Relaxed structures: C2/c NdNbO4(110) on P42/mnm SnO2(100)

2 cells of NdNbO4(110) on 4 of SnO2(100), with [1-10] along [001]; the film is strained by −0.8% and −5.0% in the plane and +3.6% along its normal. The learned potential PET-MAD placed the film on the substrate, for up to three pairs of terminations. DFT then relaxed up to 6 Å on each side of the interface, with the rest of the substrate held and the rest of the film rigid, and the same atoms of each slab alone.

The interface (16 Nb, 16 Nd, 128 O and 32 Sn atoms), relaxed in r2SCAN+rVV10:
192
Lattice="-6.4097 0 0 -3.2048 -9.5039 0 0 0 53.76" pbc="T T F"
O -6.411 -7.779 7.054
O -3.206 -7.779 7.054
O -6.411 -3.027 7.054
O -3.206 -3.027 7.054
Sn -8.013 -7.183 8.088
Sn -4.808 -7.183 8.088
Sn -4.808 -2.431 8.088
Sn -1.603 -2.431 8.088
O -6.41 -6.079 8.947
O -3.205 -6.079 8.947
O -6.41 -1.327 8.947
O -3.205 -1.327 8.947
O -8.013 -8.531 9.605
O -4.809 -8.531 9.605
O -4.809 -3.779 9.605
O -1.604 -3.779 9.605
Sn -6.411 -9.499 10.49
Sn -3.206 -9.499 10.49
Sn -6.411 -4.747 10.49
Sn -3.206 -4.747 10.49
O -8.013 -5.681 11.397
O -4.809 -5.681 11.397
O -4.809 -0.93 11.397
O -1.604 -0.93 11.397
O -6.41 -8.053 11.949
O -3.205 -8.053 11.949
O -6.41 -3.301 11.949
O -3.205 -3.301 11.949
Sn -8.012 -7.128 12.862
Sn -4.807 -7.128 12.862
Sn -4.807 -2.376 12.862
Sn -1.602 -2.376 12.862
O -6.41 -6.204 13.785
O -3.205 -6.204 13.785
O -6.41 -1.452 13.785
O -3.205 -1.452 13.785
O -8.012 -8.58 14.314
O -4.807 -8.58 14.314
O -4.807 -3.828 14.314
O -1.602 -3.828 14.314
Sn -6.41 -4.752 15.238
Sn -3.205 -4.752 15.238
Sn -3.205 0 15.238
Sn 0 0 15.238
O -8.012 -5.676 16.161
O -4.807 -5.676 16.161
O -4.807 -0.923 16.161
O -1.602 -0.923 16.161
O -6.41 -8.052 16.69
O -3.205 -8.052 16.69
O -6.41 -3.3 16.69
O -3.205 -3.3 16.69
Sn -8.012 -7.128 17.613
Sn -4.807 -7.128 17.613
Sn -4.807 -2.376 17.613
Sn -1.602 -2.376 17.613
O -6.41 -6.204 18.537
O -3.205 -6.204 18.537
O -6.41 -1.452 18.537
O -3.205 -1.452 18.537
O -8.012 -8.58 19.066
O -4.807 -8.58 19.066
O -4.807 -3.828 19.066
O -1.602 -3.828 19.066
Sn -6.41 -4.752 19.989
Sn -3.205 -4.752 19.989
Sn -3.205 0 19.989
Sn 0 0 19.989
O -8.01 -5.7 20.873
O -4.802 -5.703 20.858
O -4.8 -0.955 20.867
O -1.623 -0.946 20.883
O -6.414 -8.064 21.462
O -3.193 -8.117 21.522
O -6.424 -3.342 21.486
O -3.205 -3.344 21.498
Sn -4.812 -7.105 22.344
Sn -7.976 -7.098 22.374
Sn -4.81 -2.368 22.354
Sn -1.64 -2.362 22.378
O -3.186 -6.105 23.124
O -6.435 -1.351 23.069
O -6.365 -6.071 23.201
O -3.26 -1.363 23.284
O -4.928 -8.377 23.944
O -4.742 -3.703 23.924
O -8.051 -8.415 23.968
O -1.523 -3.624 24.013
Sn -3.341 -9.489 24.484
Sn -3.096 -4.782 24.625
Sn -6.246 -4.801 24.847
Sn -3.381 -0.062 24.973
O -7.926 -5.769 25.408
O -1.619 -0.886 25.522
O -5.175 -0.946 25.583
O -4.527 -5.701 25.666
O -6.048 -3.967 26.707
O -6.875 -8.651 26.839
Nd -6.782 -1.8 27.348
Nd -8.414 -6.674 27.465
O -2.968 -4.521 27.778
O -2.728 -1.948 27.904
O -4.206 -6.796 28.132
Nb -5.018 -5.116 28.05
O -4.502 -9.328 28.203
Nb -3.393 -0.297 28.417
O -6.627 -5.916 28.642
O -5.076 -1.053 28.746
O -7.147 -2.997 29.318
O -8.563 -7.909 29.404
Nb -2.493 -3.58 29.476
Nb -3.953 -8.338 29.739
O -4.684 -4.185 29.656
O -6.183 -9.01 30.102
O -2.193 -5.027 30.621
O -3.175 -2.264 30.644
O -4.715 -6.971 30.782
Nd -7.049 -6.87 30.933
Nd -5.514 -2.16 30.9
O -0.441 -0.231 30.936
O -8.884 -7.414 32.342
Nd -3.863 -5.433 32.303
O -0.925 -2.73 32.307
Nd -2.3 -0.711 32.291
O -6.267 -5.512 32.753
O -4.665 -0.76 32.753
O -6.444 -8.11 33.093
O -4.842 -3.358 33.093
Nb -8.603 -8.744 33.598
Nb -7 -3.992 33.598
O -3.903 -9.385 33.902
O -2.301 -4.633 33.902
O -4.205 -6.544 34.382
O -2.602 -1.792 34.382
Nb -5.915 -7.177 34.688
Nb -4.312 -2.425 34.688
O -8.079 -7.815 35.197
O -6.477 -3.063 35.197
O -6.65 -5.663 35.54
O -5.048 -0.911 35.54
O -5.638 -8.446 35.99
Nd -2.648 -5.712 36.006
O -4.035 -3.694 35.99
Nd -1.046 -0.96 36.006
Nd -7.478 -9.008 37.36
O -4.49 -6.281 37.369
Nd -5.876 -4.256 37.36
O -2.888 -1.529 37.369
O -3.477 -9.062 37.833
O -1.874 -4.311 37.833
O -8.461 -6.908 38.173
O -6.859 -2.156 38.173
Nb -4.21 -7.542 38.678
Nb -2.607 -2.79 38.678
O -5.92 -8.183 38.983
O -4.318 -3.431 38.983
O -6.221 -5.343 39.462
O -4.619 -0.591 39.462
Nb -7.932 -5.976 39.768
Nb -6.329 -1.224 39.768
O -3.686 -6.613 40.278
O -2.084 -1.861 40.278
O -3.86 -9.214 40.621
O -2.257 -4.462 40.621
Nd -6.267 -9.263 41.087
O -7.655 -7.244 41.071
Nd -4.665 -4.511 41.087
O -6.052 -2.492 41.071
Nd -3.075 -7.806 42.531
Nd -1.472 -3.054 42.531
O -6.482 -5.067 42.566
O -4.88 -0.315 42.566
O -5.462 -7.847 42.941
O -3.859 -3.095 42.941
O -4 -5.748 43.519
O -2.398 -0.996 43.519
Nb -6.108 -6.321 43.876
Nb -4.505 -1.569 43.876
O -7.874 -6.927 44.161
O -6.271 -2.175 44.161
O -3.466 -8.729 44.734
O -1.863 -3.978 44.734
Nb -5.172 -9.48 45.128
Nb -3.569 -4.728 45.128
O -5.684 -5.222 45.398
O -4.082 -0.47 45.398
O -5.902 -7.85 45.759
O -4.299 -3.098 45.759
Nd -8.239 -7.935 46.123
Nd -6.636 -3.183 46.123
O -2.983 -5.831 46.468
O -1.38 -1.079 46.468

The strained slab of C2/c NdNbO4(110) alone (16 Nb, 16 Nd and 64 O atoms), relaxed in r2SCAN+rVV10:
96
Lattice="-6.4097 0 0 -3.2048 -9.5039 0 0 0 33.6" pbc="T T F"
O -7.236 -8.755 7.136
O -5.633 -4.003 7.136
Nd -8.409 -6.701 7.552
Nd -6.807 -1.949 7.552
O -4.308 -6.771 7.873
O -2.705 -2.019 7.873
O -4.548 -9.373 8.181
O -2.946 -4.622 8.181
Nb -5.052 -5.118 8.472
Nb -3.45 -0.366 8.472
O -6.753 -5.876 8.855
O -5.151 -1.124 8.855
O -8.743 -7.716 9.483
O -7.141 -2.964 9.483
Nb -4.122 -8.289 9.711
Nb -2.519 -3.537 9.711
O -6.234 -8.864 10.091
O -4.632 -4.112 10.091
O -4.783 -6.765 10.641
O -3.18 -2.013 10.641
Nd -7.142 -6.808 11.046
O -2.135 -4.848 10.969
Nd -5.539 -2.056 11.046
O -0.532 -0.096 10.969
O -2.579 -7.35 12.447
Nd -3.95 -5.364 12.398
O -0.976 -2.598 12.447
Nd -2.348 -0.612 12.398
O -6.33 -5.422 12.866
O -4.728 -0.67 12.866
O -6.508 -8.02 13.206
O -4.905 -3.268 13.206
Nb -8.666 -8.654 13.711
Nb -7.064 -3.902 13.711
O -3.966 -9.295 14.015
O -2.364 -4.543 14.015
O -4.268 -6.455 14.495
O -2.666 -1.703 14.495
Nb -5.978 -7.087 14.801
Nb -4.376 -2.335 14.801
O -8.143 -7.725 15.311
O -6.54 -2.973 15.311
O -6.714 -5.573 15.654
O -5.111 -0.821 15.654
O -5.701 -8.356 16.104
Nd -2.711 -5.622 16.12
O -4.099 -3.604 16.104
Nd -1.109 -0.871 16.12
Nd -7.542 -8.918 17.474
O -4.553 -6.191 17.483
Nd -5.939 -4.166 17.474
O -2.951 -1.44 17.483
O -3.54 -8.973 17.947
O -1.938 -4.221 17.947
O -8.524 -6.818 18.287
O -6.922 -2.066 18.287
Nb -4.273 -7.452 18.792
Nb -2.671 -2.7 18.792
O -5.983 -8.094 19.096
O -4.381 -3.341 19.096
O -6.285 -5.253 19.576
O -4.683 -0.501 19.576
Nb -7.995 -5.886 19.882
Nb -6.393 -1.134 19.882
O -3.75 -6.523 20.391
O -2.147 -1.772 20.391
O -3.923 -9.124 20.734
O -2.321 -4.372 20.734
Nd -6.33 -9.173 21.2
O -7.718 -7.155 21.184
Nd -4.728 -4.421 21.2
O -6.116 -2.403 21.184
Nd -3.138 -7.716 22.645
Nd -1.536 -2.964 22.645
O -6.545 -4.977 22.68
O -4.943 -0.225 22.68
O -5.525 -7.757 23.054
O -3.923 -3.005 23.054
O -4.064 -5.658 23.633
O -2.461 -0.906 23.633
Nb -6.171 -6.231 23.99
Nb -4.569 -1.479 23.99
O -7.937 -6.837 24.275
O -6.335 -2.085 24.275
O -3.529 -8.64 24.848
O -1.927 -3.888 24.848
Nb -5.235 -9.39 25.242
Nb -3.633 -4.638 25.242
O -5.748 -5.132 25.512
O -4.145 -0.38 25.512
O -5.965 -7.76 25.873
O -4.363 -3.008 25.873
Nd -8.302 -7.845 26.237
Nd -6.7 -3.093 26.237
O -3.046 -5.741 26.582
O -1.444 -0.989 26.582
